Relaxed structures from a DFT study of these cases:
- a Ga dangling bond (backed by three N) with added F near the interface of Al2O3 on Al0.25Ga0.75N(0001)
- a Ga dangling bond (backed by three N) near the interface of Al2O3 on Al0.25Ga0.75N(0001)

They can include metastable forms and reference structures, such as a clean host or a free molecule. Learned potentials proposed many of the starting structures, and made any amorphous part.

A periodic cell (Al71FGa56H4N75O79, net moment 1 μB), relaxed in r2SCAN:
286
Lattice="11.4785 0 0 -0.4415 11.47 0 -0.3357 -0.4538 23.5157" pbc="T T T"
N 5.565 3.18 0.027
N 0.792 10.088 0.043
N 8.701 2.4 0.126
N 2.524 4.005 0.103
N 10.938 4.808 0.085
N 7.83 5.497 0.057
N 0.345 1.687 0.172
N 4.704 6.292 0.198
N 1.737 7.072 0.247
N 6.907 8.594 0.177
N 3.944 9.326 0.239
N 6.521 0.163 0.305
N 10.021 7.844 0.3
N 9.099 10.923 0.319
Al 5.164 1.461 0.717
Ga 2.182 2.183 0.687
Ga 10.451 3.022 0.701
Ga 7.333 3.723 0.677
Ga 2.568 10.626 0.726
Ga 4.311 4.467 0.761
Ga 1.21 5.251 0.787
Ga 9.558 6.001 0.793
Ga 6.528 6.764 0.777
Al 3.478 7.576 0.839
Ga 0.344 8.328 0.798
Ga 10.945 11.34 0.776
Al 8.264 0.725 0.859
Ga 8.653 9.087 0.881
Al 5.652 9.836 0.857
N 10.477 2.997 2.644
N 8.217 0.691 2.74
N 5.158 1.396 2.661
N 2.157 2.176 2.654
N 7.378 3.729 2.677
N 4.303 4.495 2.721
N 1.227 5.293 2.741
N 9.591 6.015 2.748
N 6.508 6.801 2.732
N 3.383 7.565 2.727
N 0.375 8.26 2.727
N 5.645 9.894 2.745
N 2.557 10.674 2.676
N 10.937 11.373 2.732
N 8.707 9.085 2.8
Ga 0.354 1.757 3.24
Al 6.481 0.187 3.336
Al 3.427 0.932 3.326
Ga 8.718 2.484 3.336
Ga 5.621 3.195 3.317
Ga 2.539 3.973 3.339
Ga 0.828 10.057 3.272
Ga 9.124 10.888 3.332
Ga 10.933 4.753 3.364
Ga 7.815 5.503 3.351
Ga 4.736 6.288 3.352
Al 1.672 7.031 3.361
Ga 10.056 7.802 3.363
Ga 6.932 8.58 3.403
Ga 3.85 9.373 3.362
N 6.513 0.181 5.239
N 3.389 0.905 5.238
N 0.271 1.808 5.164
N 0.82 10.017 5.177
N 8.765 2.481 5.3
N 5.631 3.216 5.278
N 2.534 3.975 5.293
N 10.913 4.718 5.329
N 7.797 5.545 5.307
N 4.783 6.323 5.309
N 1.658 7.021 5.263
N 10.015 7.833 5.319
N 3.8 9.414 5.315
N 9.163 10.844 5.325
N 6.977 8.571 5.355
Ga -0.052 -0.071 5.504
Ga 8.271 0.692 5.92
Ga 5.151 1.428 5.895
Al 10.489 2.968 5.919
Ga 7.399 3.735 5.914
Ga 4.305 4.51 5.89
Ga 1.217 5.249 5.946
Ga 9.592 6.025 5.914
Al 6.52 6.809 5.905
Ga 3.415 7.596 5.916
Ga 0.333 8.306 5.91
Al 8.728 9.082 5.925
Ga 5.603 9.873 5.918
Ga 2.062 2.185 5.957
Al 2.452 10.665 5.971
F 1.284 0.299 6.808
N 10.518 2.886 7.845
N 4.286 4.504 7.835
N 6.542 6.801 7.794
N 8.749 9.084 7.823
N 8.271 0.705 7.882
N 5.154 1.446 7.852
N 7.45 3.694 7.871
N 1.257 5.237 7.929
N 9.626 6.013 7.861
N 3.443 7.615 7.876
N 0.355 8.331 7.875
N 5.603 9.867 7.871
N 2.619 10.561 7.897
N 2.082 2.293 7.977
N -0.124 -0.089 8.434
Ga 5.633 3.233 8.439
Ga 4.769 6.297 8.416
Ga 6.964 8.601 8.443
Ga 6.484 0.193 8.505
Ga 3.391 0.923 8.529
Al 8.764 2.443 8.465
Al 2.594 4.003 8.505
Ga 10.917 4.717 8.5
Ga 7.849 5.519 8.467
Ga 1.685 7.059 8.507
Ga 10.072 7.795 8.51
Al 3.891 9.355 8.503
Ga 9.093 10.851 8.54
Al 0.367 1.73 8.619
Ga 0.863 10.056 8.634
N 4.785 6.282 10.339
N 8.792 2.467 10.354
N 5.616 3.272 10.38
N 2.674 4.002 10.418
N 7.824 5.536 10.418
N 6.956 8.693 10.38
N 3.883 9.404 10.401
N 6.465 0.206 10.472
N 3.375 0.892 10.509
N 10.884 4.7 10.478
N 1.703 7.031 10.488
N 10.078 7.762 10.461
N 9.198 10.884 10.502
N 0.325 1.72 10.566
N 0.884 10.021 10.589
Ga 7.417 3.717 10.92
Ga 1.242 5.205 10.901
Ga 5.131 1.519 11.042
Al 4.403 4.57 10.996
Ga 6.517 6.862 10.967
Ga 3.507 7.591 10.989
Ga 8.758 9.093 11.025
Al 5.618 9.903 11.004
Ga 8.271 0.7 11.089
Ga 2.112 2.25 11.1
Al 10.464 2.946 11.077
Ga -0.042 -0.174 11.203
Ga 9.55 6.009 11.176
Ga 0.355 8.245 11.183
Al 2.585 10.596 11.15
H 8.285 0.714 12.622
O 1.159 4.996 12.731
O 6.617 7.334 12.735
O 5.371 9.897 12.746
O 7.352 3.377 12.757
O 4.764 4.772 12.755
O 3.884 7.469 12.794
O 9.083 8.956 12.843
O 4.748 2.037 12.863
O 10.408 2.989 12.898
O 2.62 10.795 12.944
O 1.889 2.44 13.018
O 9.02 6.104 13.014
O -0.24 10.742 13.016
O 0.242 7.877 13.077
Al 5.707 3.4 13.631
Al 8.172 7.639 13.573
Al 0.523 3.567 13.688
Al 5.338 8.275 13.707
Al 8.764 2.854 13.767
Al 3.997 6.021 13.818
Al 0.842 6.372 13.802
Al 4.202 10.719 13.841
Al 3.336 2.18 14.008
Al 10.588 9.204 13.965
Al 1.154 11.174 14.207
O 8.694 1.279 14.634
O -0.357 5.352 14.615
O 2.412 6.167 14.668
O 5.546 0.404 14.825
O 4.157 3.566 14.85
Al 9.342 5.699 14.805
O 6.975 8.554 14.765
O 5.114 6.763 14.929
O 4.261 9.294 14.876
O 3.091 0.721 15.03
O 9.605 7.595 15
O 0.442 0.814 15.073
O 6.698 2.914 15.09
O 9.037 3.949 15.075
O 0.759 9.664 15.135
O 9.481 10.193 15.136
Al 10.173 0.448 15.269
Al 7.047 1.088 15.445
O 0.871 3.363 15.421
O 7.533 5.849 15.529
Al 8.004 9.545 15.857
Al 6.517 7.23 16.022
Al 7.503 4.139 16.192
Al -0.112 4.745 16.345
Al 4.506 0.764 16.363
Al 2.355 6.358 16.434
O 7.262 11.012 16.419
Al 0.557 1.935 16.563
Al 4.352 3.877 16.594
Al 4.035 9.032 16.565
O 2.517 8.107 16.741
O 10.312 1.282 16.794
O 9.75 5.693 16.834
Al 0.994 9.123 16.782
O 0.739 6.15 16.893
Al 9.652 7.475 16.913
O 6.147 1.349 17.044
O 7.99 8.169 16.993
O 3.816 2.283 17.137
O 5.933 4.433 17.232
O 5.314 7.947 17.226
O 3.268 5.124 17.3
O 10.811 8.78 17.304
O 3.952 10.666 17.299
O -0.212 3.414 17.56
O 8.484 3.705 17.679
Al 7.156 0.298 17.94
O 1.511 1.335 18.005
Al 9.607 2.389 17.958
O 1.573 9.817 18.365
Al 9.073 5.252 18.564
O 8.479 1.116 18.657
Al 3.264 2.243 18.816
O 9.724 7.128 18.873
Al 5.065 7.582 18.946
Al 10.269 9.209 18.977
Al 1.515 -0.078 19.103
Al 5.886 4.552 19.055
O 5.896 10.71 19.09
O 2.099 3.6 19.212
Al 2.922 5.227 19.244
O 8.673 10.026 19.199
Al 4.081 10.574 19.214
O -0.638 10.924 19.178
Al 0.275 3.362 19.338
O 4.645 5.922 19.307
O 3.742 8.734 19.259
O 1.685 6.569 19.359
O 3.4 0.532 19.47
O 10.553 2.062 19.487
O 4.78 3.199 19.524
O 10.636 4.845 19.507
Al 1.946 8.372 19.521
Al 9.841 0.391 19.559
O 7.521 5.134 19.573
Al -0.179 6.581 19.689
Al 7.101 9.603 19.715
O 6.495 8.009 19.8
O 0.12 8.438 19.95
O 1.577 -0.339 21.012
O 6.691 1.985 21.198
O 0.535 3.525 21.214
O 3.031 5.047 21.169
O 3.982 10.53 21.183
O 9.278 0.526 21.283
O 2.045 8.593 21.339
O 3.391 2.21 21.413
Al 5.211 2.852 21.41
O 5.781 4.676 21.415
O 10.814 6.3 21.45
Al 3.18 0.38 21.532
O 8.915 3.766 21.457
Al 7.575 5.047 21.509
O 7.218 9.676 21.488
O 8.003 6.841 21.595
O 4.814 7.555 21.585
O 10.004 9.2 21.601
Al 0.466 9.519 21.611
Al 8.311 2.036 21.746
Al 2.228 3.561 21.74
Al 10.577 4.473 21.683
Al 6.611 7.991 21.747
Al 4.458 5.812 21.847
Al 3.667 8.921 21.893
Al 9.611 7.462 21.991
Al 8.73 10.395 22.016
H 0.006 1.206 22.666
H 1.387 6.626 22.741
H 6.207 -0.314 22.794
N 3.153 0.435 23.504

A periodic cell (Al71FGa56H4N75O79, net moment 1 μB), relaxed in r2SCAN:
286
Lattice="11.4785 0 0 -0.4415 11.47 0 -0.3357 -0.4538 23.5157" pbc="T T T"
N 5.582 3.179 0.02
N 0.808 10.085 0.046
N 8.722 2.397 0.136
N 2.535 3.992 0.109
N 10.95 4.796 0.095
N 7.843 5.494 0.053
N 0.358 1.679 0.189
N 4.718 6.286 0.194
N 1.752 7.064 0.242
N 6.929 8.59 0.174
N 3.962 9.32 0.232
N 6.547 0.161 0.299
N 10.033 7.84 0.299
N 9.123 10.921 0.325
Al 5.186 1.458 0.704
Ga 2.186 2.173 0.711
Ga 10.472 3.01 0.729
Ga 7.35 3.72 0.674
Ga 2.587 10.62 0.722
Ga 4.325 4.461 0.757
Ga 1.224 5.244 0.788
Ga 9.57 5.998 0.792
Ga 6.543 6.762 0.772
Al 3.493 7.57 0.832
Ga 0.358 8.321 0.793
Al 5.674 9.834 0.846
Ga 10.966 11.335 0.795
Al 8.29 0.721 0.871
Ga 8.672 9.09 0.89
N 5.19 1.397 2.641
N 2.151 2.158 2.687
N 10.503 2.979 2.679
N 7.395 3.731 2.674
N 4.313 4.488 2.716
N 1.24 5.286 2.739
N 9.604 6.016 2.747
N 6.522 6.803 2.729
N 3.399 7.558 2.721
N 0.389 8.254 2.72
N 5.675 9.893 2.732
N 2.583 10.669 2.667
N 8.252 0.686 2.753
N 8.733 9.097 2.81
N 10.969 11.362 2.757
Al 6.509 0.184 3.324
Al 3.465 0.929 3.307
Ga 0.353 1.716 3.338
Ga 8.73 2.485 3.344
Ga 5.638 3.194 3.308
Ga 2.548 3.963 3.335
Ga 7.828 5.505 3.348
Ga 4.752 6.281 3.345
Ga 3.884 9.364 3.343
Ga 0.84 10.065 3.269
Ga 10.945 4.755 3.362
Al 1.688 7.024 3.356
Ga 10.073 7.804 3.361
Ga 6.959 8.582 3.402
Ga 9.175 10.895 3.378
N 1.165 9.656 5.093
N 6.527 0.178 5.228
N 3.477 0.905 5.199
N 0.226 1.873 5.274
N 8.758 2.499 5.312
N 5.646 3.225 5.268
N 2.543 3.947 5.288
N 10.907 4.768 5.326
N 7.802 5.553 5.305
N 4.8 6.306 5.303
N 1.694 6.959 5.258
N 10.023 7.844 5.32
N 3.915 9.371 5.294
N 9.16 10.856 5.345
N 7.017 8.562 5.355
Ga 8.234 0.712 5.93
Ga 5.184 1.44 5.885
Ga 2.089 2.146 5.926
Al 10.452 3.064 5.944
Ga 7.393 3.753 5.918
Ga 4.31 4.5 5.881
Ga 1.229 5.211 5.948
Ga 9.578 6.05 5.92
Al 6.527 6.812 5.905
Ga 3.44 7.58 5.905
Ga 0.338 8.191 5.947
Al 8.746 9.092 5.946
Ga 5.665 9.864 5.92
Al 2.599 10.614 5.919
Ga 11.103 0.24 6.119
F 1.47 0.008 6.247
N 5.149 1.448 7.844
N 4.259 4.49 7.826
N 6.525 6.807 7.796
N 8.743 9.108 7.842
N 8.255 0.72 7.891
N 2.038 2.221 7.924
N 10.475 2.933 7.861
N 7.426 3.71 7.873
N 1.242 5.226 7.928
N 9.605 6.032 7.865
N 3.433 7.613 7.865
N 0.338 8.324 7.88
N 5.597 9.871 7.871
N 2.615 10.565 7.863
N 11.297 -0.009 8.03
Ga 5.615 3.234 8.439
Ga 4.751 6.288 8.412
Ga 6.475 0.195 8.508
Ga 3.384 0.907 8.503
Al 8.731 2.461 8.474
Al 2.563 3.96 8.476
Ga 10.895 4.742 8.514
Ga 7.83 5.53 8.473
Ga 1.681 7.057 8.506
Ga 10.048 7.808 8.521
Ga 6.957 8.61 8.451
Al 3.876 9.355 8.493
Ga 0.799 10.124 8.513
Al 0.307 1.725 8.589
Ga 9.116 10.885 8.581
N 4.76 6.275 10.334
N 8.766 2.47 10.359
N 5.596 3.27 10.378
N 2.645 3.981 10.39
N 7.806 5.541 10.422
N 6.929 8.692 10.387
N 3.855 9.403 10.388
N 6.442 0.204 10.47
N 3.356 0.892 10.482
N 0.291 1.701 10.524
N 10.866 4.706 10.485
N 1.685 7.034 10.481
N 10.052 7.769 10.465
N 0.833 10.057 10.492
N 9.17 10.889 10.514
Ga 7.394 3.722 10.923
Ga 1.229 5.204 10.889
Ga 5.109 1.515 11.032
Al 4.375 4.561 10.987
Ga 6.492 6.861 10.967
Ga 3.489 7.592 10.984
Ga 8.728 9.102 11.033
Al 5.588 9.904 11.003
Ga 8.244 0.7 11.099
Ga 2.081 2.233 11.075
Al 10.444 2.943 11.063
Ga 0.334 8.267 11.144
Al 2.544 10.598 11.106
Ga -0.077 -0.178 11.193
Ga 9.533 6.016 11.182
H 8.23 0.739 12.63
O 4.737 4.762 12.747
O 1.164 4.993 12.72
O 6.593 7.332 12.736
O 5.34 9.902 12.743
O 7.335 3.384 12.758
O 3.868 7.47 12.787
O 9.059 8.948 12.846
O 4.734 2.024 12.855
O 10.4 2.983 12.884
O 2.586 10.78 12.906
O 1.871 2.429 12.996
O 9.003 6.101 13.015
O 0.232 7.876 13.047
O -0.252 10.721 12.994
Al 5.691 3.391 13.627
Al 8.149 7.631 13.572
Al 0.513 3.568 13.675
Al 5.317 8.285 13.704
Al 8.754 2.849 13.758
Al 3.986 6.023 13.808
Al 0.838 6.375 13.783
Al 4.163 10.732 13.836
Al 3.319 2.17 13.992
Al 10.571 9.184 13.957
Al 1.141 11.152 14.183
O 8.695 1.279 14.635
O -0.358 5.347 14.6
O 2.402 6.167 14.659
O 5.55 0.395 14.82
O 4.146 3.548 14.842
Al 9.34 5.697 14.801
O 6.962 8.554 14.765
O 5.099 6.764 14.926
O 4.235 9.3 14.869
O 3.103 0.687 14.995
O 9.608 7.593 14.994
O 0.443 0.8 15.06
O 6.691 2.909 15.085
O 9.033 3.947 15.064
O 0.752 9.646 15.121
O 9.477 10.188 15.129
Al 10.172 0.441 15.264
Al 7.048 1.082 15.44
O 0.868 3.353 15.406
O 7.527 5.848 15.521
Al 8.001 9.54 15.852
Al 6.509 7.226 16.017
Al 7.502 4.135 16.183
Al -0.111 4.738 16.334
Al 4.515 0.755 16.356
Al 2.354 6.351 16.427
O 7.266 11.009 16.417
Al 0.559 1.925 16.554
Al 4.352 3.868 16.585
Al 4.03 9.028 16.561
O 2.514 8.1 16.74
O 10.317 1.273 16.789
O 9.749 5.688 16.821
Al 0.993 9.117 16.773
O 0.739 6.14 16.889
Al 9.652 7.471 16.91
O 6.152 1.344 17.041
O 7.989 8.163 16.986
O 3.816 2.271 17.125
O 5.933 4.426 17.224
O 5.312 7.946 17.223
O 3.27 5.117 17.291
O 10.811 8.778 17.299
O 3.956 10.662 17.298
O -0.207 3.407 17.55
O 8.489 3.699 17.668
Al 7.162 0.295 17.938
O 1.515 1.325 17.992
Al 9.613 2.383 17.952
O 1.574 9.811 18.359
Al 9.08 5.245 18.555
O 8.487 1.111 18.656
Al 3.272 2.236 18.808
O 9.728 7.118 18.864
Al 5.07 7.58 18.944
Al 5.892 4.546 19.048
Al 10.277 9.207 18.973
Al 1.523 -0.083 19.097
O 5.902 10.708 19.09
O 2.107 3.592 19.204
Al 2.927 5.221 19.239
O 8.681 10.022 19.197
Al 4.088 10.571 19.212
O -0.63 10.92 19.179
Al 0.281 3.359 19.332
O 4.651 5.917 19.301
O 3.746 8.73 19.26
O 1.692 6.562 19.355
O 3.403 0.528 19.466
O 10.56 2.059 19.482
O 4.79 3.19 19.517
O 10.644 4.839 19.495
Al 1.95 8.367 19.516
Al 9.848 0.389 19.559
O 7.528 5.125 19.566
Al -0.175 6.573 19.683
Al 7.11 9.603 19.716
O 6.502 8.01 19.797
O 0.125 8.429 19.945
O 1.585 -0.343 21.011
O 6.709 1.983 21.202
O 0.546 3.522 21.212
O 3.041 5.038 21.168
O 3.989 10.528 21.181
O 9.292 0.522 21.285
O 2.052 8.588 21.336
O 3.404 2.205 21.412
Al 5.224 2.847 21.406
O 5.792 4.671 21.407
O 10.82 6.289 21.447
Al 3.186 0.377 21.534
O 8.928 3.762 21.458
Al 7.587 5.042 21.502
O 7.235 9.672 21.489
O 8.014 6.836 21.587
O 4.826 7.55 21.582
O 10.017 9.195 21.603
Al 0.475 9.516 21.612
Al 2.238 3.551 21.744
Al 10.589 4.463 21.693
Al 6.625 7.987 21.745
Al 8.327 2.032 21.754
Al 4.469 5.806 21.842
Al 3.677 8.916 21.886
Al 9.622 7.456 21.99
Al 8.746 10.392 22.021
H 0.016 1.198 22.682
H 1.401 6.617 22.736
H 6.245 -0.314 22.789
N 3.165 0.435 23.508

A periodic cell (Al71FGa56H4N75O79, charge +1), relaxed in r2SCAN:
286
Lattice="11.4785 0 0 -0.4415 11.47 0 -0.3357 -0.4538 23.5157" pbc="T T T"
N 3.479 0.894 0
N 5.566 3.191 0.027
N 0.787 10.095 0.047
N 8.703 2.407 0.139
N 2.519 4.009 0.107
N 10.935 4.808 0.095
N 7.83 5.503 0.064
N 0.338 1.693 0.174
N 4.701 6.3 0.198
N 6.907 8.6 0.183
N 3.937 9.336 0.244
N 6.525 0.167 0.299
N 1.728 7.086 0.262
N 10.022 7.851 0.315
N 9.098 10.928 0.319
Al 5.168 1.466 0.698
Ga 2.166 2.187 0.697
Ga 10.455 3.02 0.723
Ga 7.333 3.731 0.675
Ga 2.552 10.629 0.736
Ga 4.308 4.478 0.753
Ga 1.205 5.263 0.786
Ga 9.557 6.011 0.797
Ga 6.526 6.774 0.774
Al 3.476 7.586 0.838
Ga 0.339 8.352 0.825
Ga 10.941 11.347 0.783
Al 8.268 0.727 0.867
Ga 8.652 9.102 0.89
Al 5.649 9.845 0.853
N 5.182 1.406 2.635
N 8.232 0.687 2.75
N 2.138 2.177 2.67
N 10.491 2.985 2.675
N 7.386 3.734 2.68
N 4.305 4.499 2.715
N 1.228 5.305 2.744
N 6.512 6.804 2.733
N 3.387 7.568 2.73
N 5.644 9.898 2.744
N 2.537 10.673 2.693
N 10.936 11.376 2.724
N 9.598 6.016 2.756
N 0.376 8.287 2.761
N 8.711 9.094 2.811
Al 6.493 0.188 3.33
Al 3.452 0.941 3.291
Ga 0.347 1.71 3.324
Ga 8.723 2.479 3.344
Ga 5.626 3.196 3.308
Ga 2.537 3.972 3.329
Ga 4.739 6.292 3.348
Ga 10.94 4.748 3.371
Ga 7.82 5.506 3.352
Al 1.674 7.045 3.367
Ga 10.057 7.809 3.373
Ga 6.936 8.588 3.403
Ga 3.846 9.38 3.358
Ga 0.794 10.101 3.357
Ga 9.157 10.897 3.381
N 6.528 0.179 5.236
N 3.497 0.931 5.16
N 0.259 1.768 5.248
N 8.764 2.482 5.307
N 5.648 3.235 5.269
N 2.543 3.992 5.281
N 10.918 4.718 5.335
N 7.802 5.548 5.308
N 4.784 6.327 5.307
N 1.662 7.021 5.271
N 10.009 7.827 5.328
N 3.808 9.411 5.309
N 0.788 10.026 5.263
N 9.156 10.836 5.336
N 6.97 8.569 5.355
Ga 8.279 0.684 5.925
Ga 5.185 1.447 5.884
Ga 2.09 2.203 5.941
Al 10.485 2.972 5.939
Ga 7.405 3.745 5.919
Ga 4.311 4.52 5.891
Ga 9.589 6.029 5.924
Al 6.518 6.814 5.909
Ga 3.414 7.604 5.923
Ga 0.324 8.302 5.927
Al 8.717 9.089 5.93
Ga 5.604 9.878 5.918
Ga 11.382 -0.078 5.954
Ga 1.215 5.255 5.959
Al 2.484 10.693 5.964
F 1.727 0.405 6.647
N 5.159 1.44 7.843
N 4.284 4.498 7.831
N 6.542 6.796 7.798
N 8.75 9.079 7.832
N 8.274 0.698 7.887
N 10.498 2.902 7.856
N 7.443 3.691 7.872
N 1.253 5.24 7.931
N 9.621 6.005 7.866
N 3.447 7.599 7.876
N 0.348 8.311 7.884
N 5.606 9.858 7.872
N 2.645 10.526 7.919
N 11.342 -0.08 7.978
N 2.076 2.311 7.99
Ga 5.629 3.224 8.442
Ga 4.774 6.284 8.425
Ga 6.49 0.183 8.504
Ga 3.388 0.91 8.524
Al 8.755 2.439 8.466
Al 2.591 4.005 8.519
Ga 10.917 4.711 8.513
Ga 7.847 5.512 8.477
Ga 1.687 7.059 8.518
Ga 10.066 7.785 8.517
Ga 6.973 8.597 8.453
Al 3.9 9.329 8.524
Ga 9.158 10.86 8.529
Al 0.344 1.685 8.55
Ga 0.822 10.091 8.556
N 4.784 6.272 10.342
N 8.784 2.451 10.356
N 5.611 3.263 10.377
N 2.67 4 10.425
N 7.823 5.525 10.423
N 6.953 8.683 10.385
N 3.883 9.388 10.412
N 6.466 0.197 10.472
N 3.374 0.886 10.499
N 0.31 1.676 10.507
N 10.884 4.688 10.483
N 1.702 7.03 10.49
N 10.073 7.747 10.463
N 0.857 10.034 10.523
N 9.211 10.867 10.479
Ga 7.411 3.706 10.923
Ga 1.239 5.204 10.911
Ga 5.123 1.512 11.043
Al 4.399 4.56 11.008
Ga 6.514 6.853 10.978
Ga 3.505 7.582 11.005
Ga 8.755 9.09 11.026
Al 5.614 9.895 11.019
Ga 8.275 0.68 11.066
Ga 2.093 2.235 11.072
Al 10.467 2.922 11.059
Al 2.568 10.59 11.126
Ga -0.052 -0.183 11.2
Ga 9.549 5.998 11.192
Ga 0.348 8.255 11.168
H 8.333 0.635 12.61
O 1.166 4.996 12.734
O 6.611 7.332 12.739
O 7.349 3.35 12.752
O 4.774 4.768 12.758
O 3.884 7.458 12.801
O 9.079 8.945 12.838
O 5.365 9.897 12.754
O 4.739 2.033 12.856
O 10.411 2.977 12.88
O 2.604 10.776 12.921
O 1.874 2.43 12.994
O 9.013 6.094 13.017
O -0.24 10.727 12.999
O 0.243 7.873 13.06
Al 5.702 3.389 13.635
Al 8.167 7.633 13.58
Al 0.519 3.567 13.682
Al 5.333 8.276 13.717
Al 8.77 2.856 13.76
Al 4 6.012 13.828
Al 0.845 6.373 13.804
Al 4.181 10.72 13.841
Al 3.32 2.176 13.995
Al 10.586 9.187 13.969
Al 1.15 11.161 14.198
O 8.687 1.266 14.596
O -0.357 5.344 14.607
O 2.413 6.165 14.67
O 5.543 0.401 14.818
O 4.146 3.56 14.841
Al 9.344 5.695 14.812
O 6.972 8.553 14.767
O 5.113 6.762 14.936
O 4.249 9.294 14.876
O 3.092 0.703 15.005
O 9.611 7.594 14.994
O 0.439 0.803 15.064
O 6.695 2.912 15.089
O 9.037 3.943 15.072
O 0.75 9.65 15.125
O 9.477 10.19 15.125
Al 10.168 0.444 15.256
Al 7.043 1.084 15.438
O 0.872 3.356 15.413
O 7.534 5.85 15.524
Al 8.003 9.546 15.856
Al 6.518 7.229 16.028
Al 7.499 4.139 16.189
Al -0.108 4.744 16.342
Al 4.507 0.761 16.357
Al 2.355 6.36 16.437
O 7.269 11.019 16.414
Al 0.551 1.933 16.555
Al 4.345 3.876 16.587
Al 4.031 9.033 16.567
O 2.515 8.108 16.745
O 10.297 1.296 16.771
O 9.75 5.691 16.826
Al 0.991 9.121 16.779
O 0.735 6.155 16.884
Al 9.654 7.474 16.914
O 6.145 1.347 17.037
O 7.992 8.168 16.99
O 3.81 2.279 17.126
O 5.926 4.436 17.224
O 5.314 7.952 17.23
O 3.262 5.12 17.302
O 10.806 8.785 17.302
O 3.947 10.669 17.299
O -0.211 3.416 17.557
O 8.479 3.71 17.677
Al 7.154 0.3 17.937
O 1.508 1.334 17.996
Al 9.602 2.392 17.954
O 1.567 9.818 18.364
Al 9.072 5.254 18.561
O 8.476 1.118 18.656
Al 3.251 2.24 18.802
O 9.722 7.121 18.868
Al 5.061 7.587 18.948
Al 5.881 4.557 19.043
Al 10.267 9.216 18.973
Al 1.511 -0.076 19.1
O 5.892 10.714 19.089
O 2.096 3.598 19.219
Al 2.916 5.228 19.243
O 8.67 10.028 19.207
Al 4.077 10.579 19.213
O -0.643 10.93 19.175
Al 0.27 3.363 19.338
O 4.64 5.926 19.311
O 3.738 8.738 19.266
O 1.678 6.57 19.359
O 3.392 0.537 19.471
O 10.548 2.064 19.483
O 4.778 3.201 19.519
O 10.631 4.844 19.514
Al 1.94 8.374 19.521
Al 9.836 0.396 19.562
O 7.515 5.136 19.571
Al -0.185 6.583 19.693
Al 7.096 9.608 19.717
O 6.492 8.012 19.805
O 0.112 8.441 19.951
O 1.569 -0.336 21.013
O 6.685 1.988 21.216
O 0.529 3.522 21.22
O 3.026 5.049 21.173
O 3.976 10.539 21.188
O 9.275 0.533 21.288
O 2.038 8.594 21.342
O 3.392 2.213 21.423
Al 5.202 2.862 21.391
O 5.778 4.681 21.419
Al 3.172 0.385 21.531
O 8.909 3.77 21.464
Al 7.571 5.054 21.499
O 10.81 6.302 21.457
O 7.213 9.683 21.492
O 8.002 6.846 21.603
O 4.811 7.564 21.593
O 10.001 9.203 21.61
Al 0.459 9.522 21.611
Al 2.223 3.562 21.736
Al 10.572 4.475 21.681
Al 6.61 7.997 21.747
Al 8.31 2.041 21.752
Al 4.454 5.82 21.84
Al 3.66 8.929 21.892
Al 9.611 7.467 22.001
Al 8.726 10.399 22.015
H -0.006 1.218 22.668
H 6.223 -0.316 22.789
H 1.366 6.652 22.757
